Relaxed structures from a DFT study of a proton bound to O at the 180° domain wall on (110) in polar orthorhombic (Pca21) HfO2

They can include metastable forms and reference structures, such as a clean host or a free molecule. Learned potentials proposed many of the starting structures, and made any amorphous part.

The defect with the wall at one place (HHf72O144, charge +1), relaxed in r2SCAN+rVV10:
217
Lattice="10.0866 0 0 5.0433 7.2485 0 -0.0003 -2.2164 32.4521" pbc="T T T"
O 2.203 2.002 0.065
O 7.245 2.002 0.065
Hf 7.635 3.914 0.726
Hf 12.678 3.914 0.725
Hf 2.385 0.136 0.846
Hf 7.428 0.137 0.846
O 4.545 2.908 1.032
O 9.588 2.907 1.033
O 6.278 5.586 1.021
O 11.322 5.587 1.021
O 8.796 5.636 1.116
O 13.839 5.637 1.115
O 3.713 0.578 2.447
O 8.757 0.577 2.447
O 6.954 3.274 2.522
O 11.997 3.274 2.522
O 1.197 0.599 2.623
O 6.24 0.599 2.623
Hf 5.002 6.06 2.751
Hf 10.046 6.06 2.751
Hf 5.025 2.299 2.901
Hf 10.068 2.298 2.901
O 4.392 4.235 3.418
O 9.435 4.235 3.418
O 6.892 5.734 3.765
O 11.935 5.734 3.765
Hf 2.495 0.443 4.314
Hf 7.538 0.443 4.313
Hf 7.551 3.937 4.438
Hf 12.594 3.937 4.438
O 3.76 2.106 4.624
O 8.803 2.106 4.624
O 6.283 2.219 4.698
O 11.327 2.219 4.698
O 9.38 6.654 4.654
O 14.423 6.654 4.653
O 1.812 -0.141 6.147
O 6.855 -0.141 6.147
O 3.76 4.295 6.103
O 8.803 4.295 6.103
O 6.28 4.408 6.177
O 11.323 4.408 6.176
Hf 5.027 2.576 6.364
Hf 10.07 2.576 6.364
Hf 5.013 6.07 6.489
Hf 10.056 6.07 6.489
O 4.365 0.779 7.035
O 9.408 0.779 7.035
O 6.909 2.279 7.383
O 11.952 2.279 7.382
Hf 7.541 4.215 7.902
Hf 12.584 4.214 7.901
Hf 2.473 0.453 8.051
Hf 7.516 0.453 8.051
O 8.755 5.915 8.178
O 13.798 5.915 8.178
O 4.425 3.239 8.278
O 9.468 3.239 8.279
O 6.228 5.937 8.354
O 11.271 5.937 8.354
O 1.22 0.878 9.685
O 6.262 0.878 9.685
O 3.745 0.926 9.781
O 8.788 0.927 9.78
O 7.054 3.605 9.768
O 12.097 3.605 9.767
Hf 9.939 6.377 9.956
Hf 14.982 6.376 9.955
Hf 5.099 2.598 10.077
Hf 10.143 2.598 10.077
O 4.709 4.511 10.734
O 9.754 4.512 10.735
O 7.882 6.105 10.87
O 12.924 6.105 10.87
Hf 2.453 0.77 11.505
Hf 7.497 0.771 11.504
Hf 7.7 4.238 11.626
Hf 12.743 4.238 11.625
O 0.494 -0.235 11.831
O 5.537 -0.234 11.833
O 3.809 2.439 11.82
O 8.853 2.44 11.819
O 6.336 2.487 11.918
O 11.38 2.489 11.917
O 6.367 4.681 13.242
O 11.409 4.683 13.242
O 3.121 0.126 13.325
O 8.162 0.131 13.325
O 8.885 4.704 13.426
O 13.928 4.703 13.422
Hf 5.078 2.919 13.527
Hf 10.121 2.919 13.528
Hf 5.049 -0.839 13.684
Hf 10.092 -0.841 13.682
O 5.68 1.095 14.23
O 10.727 1.093 14.222
O 3.192 2.589 14.574
O 8.235 2.589 14.574
Hf 7.578 4.553 15.09
Hf 12.62 4.556 15.087
Hf 2.518 0.8 15.222
Hf 7.56 0.799 15.223
O 1.266 -1.041 15.422
O 6.309 -1.034 15.428
O 5.738 3.506 15.448
O 10.783 3.508 15.447
O 3.788 -0.915 15.514
O 8.829 -0.916 15.502
O 11.357 1.145 16.903
O 6.315 1.158 16.926
O 8.24 3.967 16.93
O 13.291 3.978 16.922
O 3.791 1.256 17.018
O 8.837 1.253 17.004
Hf 10.095 -0.566 17.142
Hf 5.052 -0.552 17.15
Hf 5.046 2.935 17.264
Hf 10.09 2.925 17.262
O 5.719 4.869 17.818
O 10.749 4.882 17.809
O 3.222 -0.879 18.237
O 8.243 -0.869 18.221
Hf 2.525 1.072 18.725
Hf 7.583 1.074 18.724
Hf 7.573 4.569 18.829
Hf 12.583 4.581 18.818
O 11.339 2.737 18.998
O 5.74 0.044 19.129
O 10.768 0.032 19.076
O 6.293 2.741 19.052
O 3.767 2.877 19.098
O 8.824 2.854 19.108
O 11.346 4.889 20.513
O 6.315 4.963 20.509
O 3.207 0.491 20.554
O 8.249 0.516 20.573
O 8.821 4.997 20.639
O 13.865 5.05 20.615
Hf 5.015 3.337 20.694
Hf 10.09 3.184 20.765
Hf 5.022 -0.634 20.88
Hf 10.114 -0.53 20.898
O 10.769 1.397 21.434
O 5.66 1.442 21.487
O 3.225 2.895 21.822
O 8.256 2.878 21.849
H 5.344 1.595 22.395
Hf 7.567 4.82 22.373
Hf 12.611 4.825 22.362
Hf 2.531 1.088 22.476
Hf 7.698 1.053 22.526
O 1.292 -0.731 22.63
O 6.337 -0.704 22.579
O 3.816 -0.617 22.726
O 8.879 -0.649 22.746
O 5.721 3.778 22.673
O 10.786 3.792 22.695
O 6.325 1.44 24.087
O 11.38 1.442 24.146
O 8.865 1.543 24.25
O 3.821 1.558 24.217
O 8.284 4.275 24.175
O 13.318 4.277 24.174
Hf 5.064 -0.295 24.414
Hf 10.136 -0.28 24.423
Hf 5.069 3.247 24.549
Hf 10.127 3.225 24.538
O 5.77 5.17 25.026
O 10.811 5.171 25.02
O 3.232 -0.577 25.443
O 8.274 -0.576 25.445
Hf 2.561 1.368 25.977
Hf 7.595 1.358 25.992
Hf 7.607 4.857 26.115
Hf 12.645 4.865 26.113
O 6.342 3.038 26.238
O 11.387 3.043 26.248
O 5.753 0.331 26.309
O 10.811 0.32 26.327
O 3.821 3.148 26.342
O 8.864 3.143 26.344
O 6.331 5.209 27.748
O 11.372 5.22 27.746
O 3.245 0.797 27.802
O 8.286 0.793 27.803
O 8.855 5.336 27.831
O 13.898 5.337 27.833
Hf 5.063 3.499 28.036
Hf 10.109 3.499 28.033
Hf 5.079 -0.251 28.157
Hf 10.126 -0.256 28.16
O 5.74 1.708 28.673
O 10.777 1.708 28.681
O 8.227 3.204 29.028
O 13.269 3.206 29.028
Hf 7.593 5.138 29.572
Hf 12.634 5.141 29.572
Hf 2.577 1.379 29.723
Hf 7.622 1.38 29.727
O 1.341 -0.407 29.827
O 6.383 -0.403 29.826
O 5.663 4.168 29.931
O 10.707 4.17 29.93
O 3.867 -0.382 30.006
O 8.909 -0.381 30.009
O 3.831 1.809 31.335
O 8.875 1.81 31.337
O 6.348 1.858 31.432
O 11.392 1.858 31.433
O 8.076 4.534 31.422
O 13.119 4.535 31.422
Hf 5.195 0.059 31.628
Hf 10.239 0.06 31.629
Hf 4.99 3.527 31.75
Hf 10.034 3.527 31.749
O 0.333 -1.808 32.382
O 5.375 -1.808 32.382

The defect with the wall at one place (HHf72O144, charge +1), relaxed in r2SCAN+rVV10:
217
Lattice="10.0866 0 0 5.0433 7.2485 0 -0.0003 -2.2164 32.4521" pbc="T T T"
O 2.252 2.007 0.068
O 7.296 2.008 0.067
Hf 7.681 3.921 0.703
Hf 12.724 3.921 0.703
Hf 2.434 0.141 0.824
Hf 7.478 0.141 0.822
O 4.597 2.915 1.028
O 9.64 2.918 1.031
O 6.325 5.591 1.017
O 11.368 5.59 1.018
O 8.841 5.639 1.116
O 13.884 5.639 1.115
O 3.767 0.583 2.441
O 8.811 0.586 2.439
O 7.015 3.281 2.523
O 12.057 3.277 2.523
O 1.249 0.607 2.624
O 6.293 0.605 2.62
Hf 5.056 6.069 2.726
Hf 10.1 6.069 2.725
Hf 5.085 2.31 2.88
Hf 10.128 2.311 2.882
O 4.451 4.244 3.42
O 9.497 4.246 3.428
O 6.943 5.74 3.771
O 11.985 5.74 3.772
Hf 2.556 0.455 4.288
Hf 7.601 0.457 4.285
Hf 7.616 3.949 4.422
Hf 12.659 3.95 4.42
O 3.825 2.11 4.62
O 8.868 2.117 4.625
O 9.44 6.657 4.646
O 14.481 6.659 4.645
O 6.348 2.235 4.7
O 11.389 2.236 4.711
O 1.894 -0.131 6.128
O 6.929 -0.12 6.12
O 3.82 4.296 6.101
O 8.862 4.309 6.124
O 6.341 4.404 6.202
O 11.386 4.407 6.215
Hf 5.082 2.584 6.34
Hf 10.125 2.598 6.349
Hf 5.087 6.075 6.46
Hf 10.131 6.086 6.462
O 4.415 0.772 7.016
O 9.472 0.784 7.007
O 6.934 2.282 7.419
O 11.955 2.272 7.434
Hf 7.594 4.224 7.921
Hf 12.652 4.222 7.922
Hf 2.56 0.47 8.026
Hf 7.636 0.483 8.016
O 8.883 5.892 8.249
O 13.924 5.888 8.196
O 4.409 3.184 8.273
O 9.438 3.195 8.326
O 6.352 6.005 8.306
O 11.409 6.028 8.296
O 8.874 0.791 9.71
O 3.818 0.865 9.707
O 1.312 0.898 9.837
O 6.354 0.952 9.812
O 11.97 3.641 9.751
O 6.928 3.666 9.771
Hf 10.162 6.488 9.891
Hf 5.087 6.334 9.963
Hf 10.156 2.517 10.078
Hf 5.063 2.621 10.096
O 4.408 4.547 10.633
O 9.517 4.593 10.683
O 6.921 6.028 11.046
O 11.951 6.045 11.02
Hf 2.566 0.721 11.57
Hf 7.609 0.727 11.559
H 9.836 4.747 11.589
Hf 7.479 4.202 11.724
Hf 12.646 4.238 11.673
O 3.797 2.419 11.827
O 8.839 2.446 11.776
O 4.413 -0.32 11.87
O 9.434 -0.306 11.893
O 6.298 2.501 11.944
O 11.36 2.533 11.923
O 8.852 4.589 13.285
O 13.883 4.591 13.344
O 1.849 0.175 13.372
O 6.902 0.177 13.372
O 6.312 4.692 13.447
O 11.356 4.707 13.416
Hf 5.041 2.869 13.621
Hf 10.113 2.854 13.612
Hf 5.065 -0.853 13.746
Hf 10.093 -0.874 13.736
O 4.364 1.07 14.224
O 9.41 1.071 14.218
O 6.903 2.572 14.642
O 11.945 2.571 14.64
Hf 7.582 4.507 15.189
Hf 12.615 4.517 15.174
Hf 2.526 0.757 15.313
Hf 7.575 0.765 15.31
O 8.835 6.187 15.435
O 13.876 6.192 15.445
O 1.269 -0.957 15.541
O 6.313 -0.951 15.54
O 4.367 3.469 15.525
O 9.423 3.48 15.506
O 3.803 1.11 16.945
O 8.848 1.12 16.944
O 6.322 1.237 17.031
O 11.365 1.236 17.028
O 6.892 3.942 17
O 11.932 3.946 17
Hf 5.07 -0.601 17.234
Hf 10.111 -0.601 17.23
Hf 5.051 2.893 17.358
Hf 10.098 2.898 17.355
O 4.4 4.856 17.879
O 9.438 4.857 17.871
O 1.907 -0.896 18.226
O 6.952 -0.893 18.226
Hf 2.541 1.039 18.769
Hf 7.586 1.042 18.769
Hf 7.556 4.529 18.925
Hf 12.601 4.529 18.921
O 3.749 2.742 19.024
O 8.794 2.746 19.024
O 4.471 0.068 19.128
O 9.514 0.07 19.127
O 6.268 2.768 19.207
O 11.31 2.767 19.203
O 6.302 4.96 20.534
O 11.346 4.958 20.532
O 2.057 0.436 20.62
O 7.101 0.436 20.62
O 8.829 5.008 20.629
O 13.872 5.007 20.63
Hf 4.938 3.209 20.826
Hf 9.982 3.209 20.825
Hf 5.144 -0.573 20.948
Hf 10.186 -0.572 20.946
O 4.757 1.342 21.579
O 9.801 1.342 21.58
O 7.933 2.936 21.715
O 12.974 2.935 21.715
Hf 7.543 4.848 22.375
Hf 12.586 4.848 22.375
Hf 2.705 1.07 22.496
Hf 7.749 1.071 22.496
O 3.855 -0.729 22.67
O 8.899 -0.728 22.67
O 5.59 3.84 22.682
O 10.632 3.842 22.682
O 1.338 -0.679 22.765
O 6.381 -0.679 22.765
O 6.42 1.511 24.096
O 11.463 1.511 24.097
O 8.223 4.207 24.172
O 13.267 4.207 24.171
O 3.893 1.532 24.272
O 8.936 1.532 24.273
Hf 5.131 -0.255 24.401
Hf 10.174 -0.255 24.401
Hf 5.109 3.232 24.551
Hf 10.152 3.232 24.55
O 5.742 5.168 25.067
O 10.785 5.168 25.068
O 3.242 -0.581 25.415
O 8.285 -0.581 25.415
Hf 2.595 1.377 25.963
Hf 7.639 1.377 25.963
Hf 7.626 4.87 26.088
Hf 12.67 4.871 26.088
O 5.797 0.339 26.303
O 10.84 0.339 26.303
O 6.373 3.039 26.274
O 11.417 3.039 26.274
O 3.85 3.152 26.347
O 8.894 3.153 26.348
O 3.278 0.793 27.796
O 8.322 0.793 27.797
O 6.374 5.229 27.753
O 11.417 5.229 27.752
O 8.897 5.342 27.827
O 13.94 5.342 27.826
Hf 5.106 3.51 28.014
Hf 10.15 3.51 28.013
Hf 5.121 -0.245 28.139
Hf 10.164 -0.245 28.14
O 5.768 1.713 28.685
O 10.812 1.713 28.685
O 8.268 3.212 29.033
O 13.311 3.212 29.032
Hf 7.636 5.149 29.551
Hf 12.679 5.148 29.551
Hf 2.617 1.387 29.701
Hf 7.661 1.387 29.701
O 1.379 -0.4 29.828
O 6.422 -0.4 29.827
O 5.709 4.173 29.928
O 10.752 4.173 29.928
O 3.906 -0.378 30.004
O 8.949 -0.378 30.004
O 3.871 1.812 31.334
O 8.915 1.812 31.335
O 6.389 1.861 31.43
O 11.432 1.861 31.431
O 8.123 4.54 31.418
O 13.166 4.539 31.417
Hf 5.238 0.062 31.605
Hf 10.281 0.063 31.606
Hf 5.034 3.533 31.727
Hf 10.078 3.533 31.727
O 0.379 -1.802 32.385
O 5.425 -1.803 32.384

The defect with the wall at one place (HHf72O144, charge +1), relaxed in r2SCAN+rVV10:
217
Lattice="10.0866 0 0 5.0433 7.2485 0 -0.0003 -2.2164 32.4521" pbc="T T T"
O 2.195 2.003 0.069
O 7.239 2.003 0.069
Hf 7.627 3.916 0.72
Hf 12.671 3.916 0.72
Hf 2.378 0.136 0.841
Hf 7.421 0.136 0.841
O 4.538 2.908 1.033
O 9.581 2.908 1.033
O 6.27 5.587 1.022
O 11.314 5.587 1.022
O 8.788 5.636 1.117
O 13.832 5.636 1.117
O 3.706 0.578 2.449
O 8.749 0.578 2.449
O 6.948 3.275 2.523
O 11.992 3.275 2.523
O 1.19 0.6 2.624
O 6.233 0.6 2.624
Hf 4.996 6.062 2.745
Hf 10.039 6.062 2.745
Hf 5.019 2.3 2.897
Hf 10.063 2.3 2.896
O 4.388 4.237 3.421
O 9.431 4.237 3.421
O 6.885 5.737 3.768
O 11.928 5.736 3.768
Hf 2.489 0.446 4.308
Hf 7.532 0.446 4.308
Hf 7.546 3.939 4.432
Hf 12.589 3.939 4.433
O 3.756 2.107 4.625
O 8.799 2.107 4.625
O 6.279 2.22 4.7
O 11.323 2.22 4.7
O 9.373 6.655 4.655
O 14.416 6.655 4.654
O 1.807 -0.139 6.148
O 6.85 -0.14 6.147
O 3.753 4.296 6.106
O 8.796 4.296 6.105
O 6.273 4.409 6.178
O 11.316 4.409 6.178
Hf 5.021 2.578 6.359
Hf 10.064 2.579 6.358
Hf 5.007 6.072 6.484
Hf 10.05 6.072 6.484
O 4.361 0.782 7.039
O 9.404 0.781 7.037
O 6.903 2.281 7.385
O 11.945 2.281 7.387
Hf 7.535 4.216 7.897
Hf 12.578 4.216 7.898
Hf 2.469 0.455 8.045
Hf 7.512 0.455 8.044
O 8.751 5.917 8.179
O 13.795 5.916 8.179
O 4.42 3.241 8.282
O 9.462 3.241 8.279
O 6.224 5.937 8.355
O 11.268 5.937 8.356
O 1.215 0.878 9.686
O 6.257 0.881 9.684
O 3.741 0.93 9.783
O 8.785 0.927 9.778
O 7.049 3.605 9.77
O 12.093 3.605 9.771
Hf 9.934 6.378 9.949
Hf 14.978 6.377 9.949
Hf 5.095 2.603 10.075
Hf 10.138 2.601 10.071
O 4.708 4.515 10.742
O 9.747 4.513 10.735
O 7.875 6.106 10.871
O 12.92 6.106 10.87
Hf 2.45 0.774 11.496
Hf 7.491 0.775 11.492
Hf 7.694 4.241 11.623
Hf 12.738 4.24 11.623
O 0.488 -0.234 11.832
O 5.531 -0.231 11.83
O 3.809 2.443 11.829
O 8.848 2.442 11.816
O 6.333 2.495 11.926
O 11.376 2.484 11.921
O 11.406 4.678 13.236
O 3.104 0.123 13.322
O 8.154 0.134 13.313
O 6.363 4.689 13.261
O 8.881 4.701 13.422
O 13.922 4.703 13.435
Hf 5.076 2.931 13.531
Hf 10.116 2.919 13.522
Hf 5.042 -0.849 13.673
Hf 10.085 -0.84 13.674
O 5.661 1.099 14.227
O 10.715 1.088 14.236
O 3.198 2.585 14.585
O 8.218 2.596 14.57
Hf 7.584 4.553 15.102
Hf 12.614 4.55 15.102
Hf 2.519 0.794 15.21
Hf 7.532 0.805 15.199
O 6.297 -1.045 15.411
O 10.77 3.516 15.438
O 1.251 -1.041 15.463
O 3.778 -0.919 15.498
O 8.809 -0.898 15.488
O 5.738 3.525 15.49
O 6.301 1.124 16.899
O 11.358 1.198 16.895
O 8.246 3.985 16.946
O 13.292 3.961 16.927
O 3.777 1.226 17.018
O 8.821 1.28 16.994
Hf 5.048 -0.586 17.149
Hf 10.059 -0.433 17.08
Hf 5.023 2.843 17.256
Hf 10.115 2.946 17.274
O 10.762 4.868 17.817
O 5.655 4.915 17.867
O 3.21 -0.895 18.23
O 8.265 -0.878 18.204
Hf 7.569 1.054 18.743
Hf 2.526 1.049 18.754
H 5.343 5.061 18.778
Hf 7.698 4.529 18.904
Hf 12.617 4.564 18.854
O 11.379 2.743 19.01
O 6.338 2.771 18.958
O 5.743 0.02 19.078
O 10.764 0.007 19.055
O 8.881 2.828 19.121
O 3.818 2.86 19.1
O 6.323 4.914 20.461
O 11.378 4.916 20.521
O 3.243 0.501 20.556
O 8.276 0.503 20.556
O 8.864 5.016 20.63
O 13.907 5.031 20.599
Hf 5.066 3.177 20.792
Hf 10.138 3.192 20.801
Hf 5.083 -0.549 20.919
Hf 10.111 -0.527 20.928
O 5.772 1.395 21.402
O 10.818 1.394 21.407
O 3.239 2.891 21.825
O 8.281 2.892 21.827
Hf 7.594 4.832 22.368
Hf 12.647 4.842 22.353
Hf 2.564 1.085 22.499
Hf 7.602 1.093 22.497
O 1.301 -0.736 22.616
O 6.346 -0.731 22.626
O 3.824 -0.622 22.729
O 8.867 -0.617 22.727
O 5.758 3.798 22.682
O 10.815 3.787 22.701
O 6.332 1.443 24.135
O 11.377 1.432 24.137
O 3.812 1.554 24.242
O 8.855 1.555 24.244
O 8.287 4.277 24.165
O 13.332 4.281 24.165
Hf 5.076 -0.278 24.414
Hf 10.117 -0.278 24.417
Hf 5.077 3.226 24.535
Hf 10.124 3.222 24.538
O 5.765 5.172 25.021
O 10.802 5.171 25.029
O 3.23 -0.578 25.445
O 8.272 -0.576 25.445
Hf 2.555 1.363 25.981
Hf 7.596 1.366 25.982
Hf 7.599 4.864 26.108
Hf 12.641 4.864 26.104
O 6.337 3.043 26.242
O 11.382 3.039 26.244
O 5.756 0.324 26.322
O 10.8 0.322 26.323
O 3.817 3.149 26.34
O 8.859 3.15 26.343
O 6.329 5.213 27.748
O 11.372 5.213 27.748
O 3.24 0.794 27.806
O 8.283 0.795 27.806
O 8.852 5.337 27.834
O 13.895 5.337 27.831
Hf 5.06 3.501 28.027
Hf 10.104 3.501 28.028
Hf 5.076 -0.253 28.155
Hf 10.118 -0.253 28.156
O 5.733 1.71 28.679
O 10.776 1.71 28.68
O 8.224 3.206 29.032
O 13.267 3.206 29.03
Hf 7.587 5.14 29.568
Hf 12.631 5.14 29.567
Hf 2.571 1.38 29.72
Hf 7.615 1.38 29.72
O 1.333 -0.405 29.828
O 6.377 -0.405 29.828
O 5.658 4.169 29.931
O 10.702 4.169 29.931
O 3.86 -0.383 30.011
O 8.902 -0.383 30.011
O 3.823 1.809 31.338
O 8.867 1.809 31.338
O 6.34 1.858 31.433
O 11.384 1.858 31.434
O 8.07 4.534 31.423
O 13.113 4.534 31.423
Hf 5.188 0.059 31.623
Hf 10.232 0.059 31.623
Hf 4.983 3.528 31.743
Hf 10.026 3.527 31.743
O 0.326 -1.808 32.385
O 5.37 -1.808 32.385

The defect with the wall at one place (HHf72O144, charge +1), relaxed in r2SCAN+rVV10:
217
Lattice="10.0866 0 0 5.0433 7.2485 0 -0.0003 -2.2164 32.4521" pbc="T T T"
O 2.195 2.005 0.07
O 7.239 2.005 0.07
Hf 7.627 3.917 0.722
Hf 12.67 3.917 0.722
Hf 2.378 0.139 0.841
Hf 7.421 0.139 0.841
O 4.539 2.911 1.034
O 9.582 2.912 1.034
O 6.27 5.588 1.022
O 11.314 5.588 1.023
O 8.788 5.638 1.117
O 13.831 5.638 1.117
O 3.708 0.581 2.445
O 8.751 0.581 2.445
O 6.948 3.276 2.526
O 11.992 3.276 2.526
O 1.19 0.601 2.627
O 6.233 0.602 2.627
Hf 4.994 6.064 2.745
Hf 10.038 6.064 2.745
Hf 5.019 2.304 2.897
Hf 10.063 2.304 2.897
O 4.383 4.238 3.424
O 9.426 4.238 3.424
O 6.877 5.734 3.773
O 11.921 5.733 3.773
Hf 2.489 0.448 4.308
Hf 7.532 0.448 4.307
Hf 7.545 3.943 4.438
Hf 12.589 3.943 4.438
O 3.754 2.109 4.626
O 8.797 2.109 4.625
O 14.412 6.651 4.65
O 6.276 2.231 4.707
O 11.319 2.231 4.707
O 9.369 6.651 4.65
O 1.807 -0.128 6.133
O 6.85 -0.128 6.132
O 3.748 4.296 6.117
O 8.791 4.296 6.117
O 6.271 4.404 6.211
O 11.314 4.404 6.21
Hf 5.01 2.58 6.361
Hf 10.053 2.58 6.36
Hf 5.009 6.078 6.484
Hf 10.052 6.077 6.484
O 4.337 0.773 7.011
O 9.38 0.773 7.01
O 6.855 2.276 7.423
O 11.897 2.276 7.424
Hf 7.528 4.218 7.928
Hf 12.572 4.218 7.928
Hf 2.489 0.469 8.048
Hf 7.531 0.468 8.046
O 8.795 5.891 8.217
O 13.838 5.89 8.216
O 4.324 3.173 8.296
O 9.367 3.173 8.294
O 6.272 5.998 8.315
O 11.315 5.997 8.313
O 3.742 0.816 9.726
O 8.787 0.815 9.722
O 1.222 0.934 9.803
O 6.263 0.937 9.801
O 6.842 3.643 9.778
O 11.887 3.641 9.778
Hf 5.015 6.353 9.968
Hf 10.058 6.352 9.97
Hf 5.003 2.602 10.107
Hf 10.047 2.599 10.103
O 4.351 4.564 10.66
O 9.392 4.563 10.658
O 6.888 6.058 11.017
O 11.936 6.057 11.005
Hf 2.489 0.743 11.516
Hf 7.528 0.745 11.509
Hf 7.508 4.232 11.667
Hf 12.553 4.231 11.666
O 3.71 2.445 11.81
O 8.749 2.442 11.799
O 4.41 -0.232 11.902
O 9.453 -0.231 11.901
O 6.224 2.468 11.987
O 11.269 2.459 11.985
O 6.256 4.656 13.322
O 11.3 4.651 13.304
O 2 0.129 13.397
O 7.04 0.126 13.379
O 8.784 4.698 13.401
O 13.829 4.702 13.409
Hf 4.896 2.911 13.578
Hf 9.933 2.902 13.566
Hf 0.045 -0.871 13.681
Hf 5.092 -0.88 13.687
O 4.722 1.046 14.372
O 9.743 1.04 14.371
O 2.84 2.63 14.495
O 7.853 2.633 14.489
Hf 7.499 4.547 15.125
Hf 12.534 4.544 15.127
Hf 2.655 0.765 15.234
Hf 7.658 0.766 15.222
O 3.801 -1.03 15.431
O 8.833 -1.018 15.428
O 10.564 3.549 15.446
O 6.322 -0.999 15.537
O 5.53 3.568 15.495
O 1.285 -0.994 15.572
O 11.399 1.242 16.842
O 6.344 1.186 16.852
O 13.192 3.891 16.94
O 8.852 1.263 17.03
O 8.149 3.924 16.959
Hf 10.083 -0.424 17.076
O 3.817 1.203 17.059
Hf 5.068 -0.574 17.153
Hf 5.024 2.843 17.287
Hf 10.105 2.944 17.3
O 5.607 4.909 17.893
O 10.706 4.862 17.86
O 3.188 -0.903 18.203
O 8.242 -0.886 18.174
Hf 7.573 1.06 18.742
Hf 2.526 1.053 18.754
H 5.301 5.059 18.804
Hf 7.685 4.533 18.903
Hf 12.602 4.564 18.852
O 10.761 0.018 19.035
O 11.375 2.734 19.037
O 6.332 2.768 18.994
O 5.744 0.033 19.061
O 8.873 2.829 19.131
O 3.812 2.862 19.112
O 6.32 4.928 20.466
O 11.375 4.925 20.526
O 3.238 0.497 20.55
O 8.273 0.499 20.552
O 8.862 5.02 20.631
O 13.905 5.035 20.594
Hf 5.066 3.18 20.797
Hf 10.135 3.197 20.803
Hf 5.084 -0.547 20.917
Hf 10.112 -0.523 20.928
O 5.765 1.392 21.406
O 10.812 1.392 21.41
O 3.236 2.892 21.826
O 8.276 2.893 21.829
Hf 7.594 4.836 22.368
Hf 12.648 4.845 22.352
Hf 2.563 1.087 22.5
Hf 7.601 1.094 22.497
O 1.301 -0.733 22.619
O 6.346 -0.73 22.627
O 3.826 -0.618 22.725
O 8.87 -0.615 22.723
O 5.758 3.8 22.684
O 10.816 3.787 22.702
O 6.332 1.445 24.135
O 11.378 1.434 24.138
O 3.811 1.556 24.242
O 8.855 1.557 24.244
O 8.288 4.282 24.165
O 13.333 4.285 24.165
Hf 5.076 -0.275 24.413
Hf 10.117 -0.275 24.417
Hf 5.076 3.229 24.536
Hf 10.124 3.224 24.538
O 5.765 5.174 25.022
O 10.802 5.173 25.03
O 3.23 -0.575 25.444
O 8.272 -0.574 25.444
Hf 2.555 1.365 25.982
Hf 7.596 1.369 25.982
Hf 7.599 4.867 26.107
Hf 12.641 4.867 26.103
O 6.337 3.045 26.243
O 11.382 3.041 26.244
O 5.756 0.327 26.322
O 10.799 0.324 26.323
O 3.817 3.151 26.34
O 8.859 3.152 26.343
O 6.329 5.216 27.748
O 11.372 5.215 27.749
O 3.24 0.796 27.807
O 8.283 0.797 27.806
O 8.852 5.339 27.834
O 13.895 5.339 27.831
Hf 5.06 3.503 28.028
Hf 10.104 3.503 28.028
Hf 5.076 -0.251 28.155
Hf 10.118 -0.251 28.157
O 5.732 1.712 28.68
O 10.776 1.712 28.681
O 8.224 3.208 29.032
O 13.267 3.208 29.03
Hf 7.587 5.143 29.568
Hf 12.63 5.142 29.567
Hf 2.571 1.382 29.721
Hf 7.615 1.382 29.721
O 1.333 -0.403 29.829
O 6.377 -0.403 29.829
O 5.658 4.171 29.931
O 10.702 4.171 29.931
O 3.86 -0.381 30.011
O 8.902 -0.381 30.011
O 3.823 1.811 31.339
O 8.866 1.811 31.339
O 6.34 1.86 31.434
O 11.383 1.86 31.434
O 8.07 4.537 31.423
O 13.113 4.537 31.423
Hf 5.188 0.061 31.624
Hf 10.232 0.061 31.624
Hf 4.983 3.529 31.744
Hf 10.026 3.529 31.744
O 0.327 -1.806 32.385
O 5.37 -1.806 32.385
